Relaxed crystal structures

TlAg2EuTe4 (P4mm), relaxed in r2SCAN+rVV10:
{"group": "P4mm", "cell": {"a": 4.435, "c": 11.625}, "sites": [["Tl", "1a", 0, 0, 0], ["Ag", "2c", 0.5, 0, 0.2682], ["Eu", "1b", 0.5, 0.5, 0.5269], ["Te", "1a", 0, 0, 0.4364], ["Te", "1b", 0.5, 0.5, 0.1159], ["Te", "2c", 0.5, 0, 0.7445]]}

AgTi3Te6 (P-31m), relaxed in r2SCAN+rVV10:
{"group": "P-31m", "cell": {"a": 6.676, "c": 6.924}, "sites": [["Ag", "1b", 0, 0, 0.5], ["Ti", "1a", 0, 0, 0], ["Ti", "2c", "1/3", "2/3", 0], ["Te", "6k", 0.3425, 0, 0.2421]]}

NaAg2SrTe4 (P4mm), no spin, relaxed in r2SCAN+rVV10:
{"group": "P4mm", "cell": {"a": 4.426, "c": 11.34}, "sites": [["Na", "1a", 0, 0, 0], ["Ag", "2c", 0.5, 0, 0.2469], ["Sr", "1b", 0.5, 0.5, 0.521], ["Te", "1a", 0, 0, 0.42], ["Te", "1b", 0.5, 0.5, 0.0893], ["Te", "2c", 0.5, 0, 0.7569]]}

AgPtTe4 (P-3m1), relaxed in r2SCAN+rVV10:
{"group": "P-3m1", "cell": {"a": 4.087, "c": 10.42}, "sites": [["Pt", "1a", 0, 0, 0], ["Ag", "1b", 0, 0, 0.5], ["Te", "2d", "1/3", "2/3", 0.1314], ["Te", "2d", "1/3", "2/3", 0.6497]]}

CsAg2Te2 (I4/mmm), relaxed in r2SCAN+rVV10:
{"group": "I4/mmm", "cell": {"a": 4.419, "c": 16.199}, "sites": [["Cs", "2a", 0, 0, 0], ["Ag", "4d", 0, 0.5, 0.25], ["Te", "4e", 0, 0, 0.3589]]}

AgZr3Te6 (R-3), relaxed in r2SCAN+rVV10:
{"group": "R-3", "cell": {"a": 6.947, "c": 20.785}, "sites": [["Ag", "3b", 0, 0, 0.5], ["Zr", "3a", 0, 0, 0], ["Zr", "6c", 0, 0, 0.3373], ["Te", "18f", 0.3366, 0.0134, 0.0852]]}

CsAg2BaTe4 (I4mm), no spin, relaxed in r2SCAN+rVV10:
{"group": "I4mm", "cell": {"a": 4.559, "c": 25.451}, "sites": [["Te", "4b", 0, 0.5, 0], ["Ba", "2a", 0, 0, 0.1093], ["Te", "2a", 0, 0, 0.6592], ["Ag", "4b", 0, 0.5, 0.2328], ["Te", "2a", 0, 0, 0.2975], ["Cs", "2a", 0, 0, 0.8733]]}

CsAg4BaTe4 (P4/mmm), relaxed in r2SCAN+rVV10:
{"group": "P4/mmm", "cell": {"a": 4.398, "c": 15.597}, "sites": [["Ba", "1a", 0, 0, 0], ["Cs", "1d", 0.5, 0.5, 0.5], ["Ag", "4i", 0, 0.5, 0.2424], ["Te", "2h", 0.5, 0.5, 0.1207], ["Te", "2g", 0, 0, 0.3547]]}

Ag2BaTe2 (I4/mmm), no spin, relaxed in r2SCAN+rVV10:
{"group": "I4/mmm", "cell": {"a": 4.381, "c": 15.005}, "sites": [["Ba", "2a", 0, 0, 0], ["Ag", "4d", 0, 0.5, 0.25], ["Te", "4e", 0, 0, 0.3755]]}

CsAgFeTe2 (I-4m2), relaxed in r2SCAN+rVV10:
{"group": "I-4m2", "cell": {"a": 4.508, "c": 15.282}, "sites": [["Cs", "2a", 0, 0, 0], ["Fe", "2c", 0, 0.5, 0.25], ["Ag", "2d", 0, 0.5, 0.75], ["Te", "4e", 0, 0, 0.3545]]}

TlLaAg2Te4 (P4mm), no spin, relaxed in r2SCAN+rVV10:
{"group": "P4mm", "cell": {"a": 4.563, "c": 11.087}, "sites": [["Tl", "1a", 0, 0, 0], ["Ag", "2c", 0.5, 0, 0.2717], ["La", "1b", 0.5, 0.5, 0.5442], ["Te", "1a", 0, 0, 0.4449], ["Te", "1b", 0.5, 0.5, 0.1223], ["Te", "2c", 0.5, 0, 0.753]]}

AgNb3Te6 (P-62m), no spin, relaxed in r2SCAN+rVV10:
{"group": "P-62m", "cell": {"a": 6.439, "c": 7.719}, "sites": [["Ag", "1b", 0, 0, 0.5], ["Nb", "1a", 0, 0, 0], ["Nb", "2c", "1/3", "2/3", 0], ["Te", "6i", 0.3369, 0, 0.2336]]}

AgScTi2Te6 (P-31m), relaxed in r2SCAN+rVV10:
{"group": "P-31m", "cell": {"a": 6.815, "c": 6.736}, "sites": [["Ag", "1b", 0, 0, 0.5], ["Sc", "1a", 0, 0, 0], ["Ti", "2c", "1/3", "2/3", 0], ["Te", "6k", 0.3518, 0, 0.2489]]}
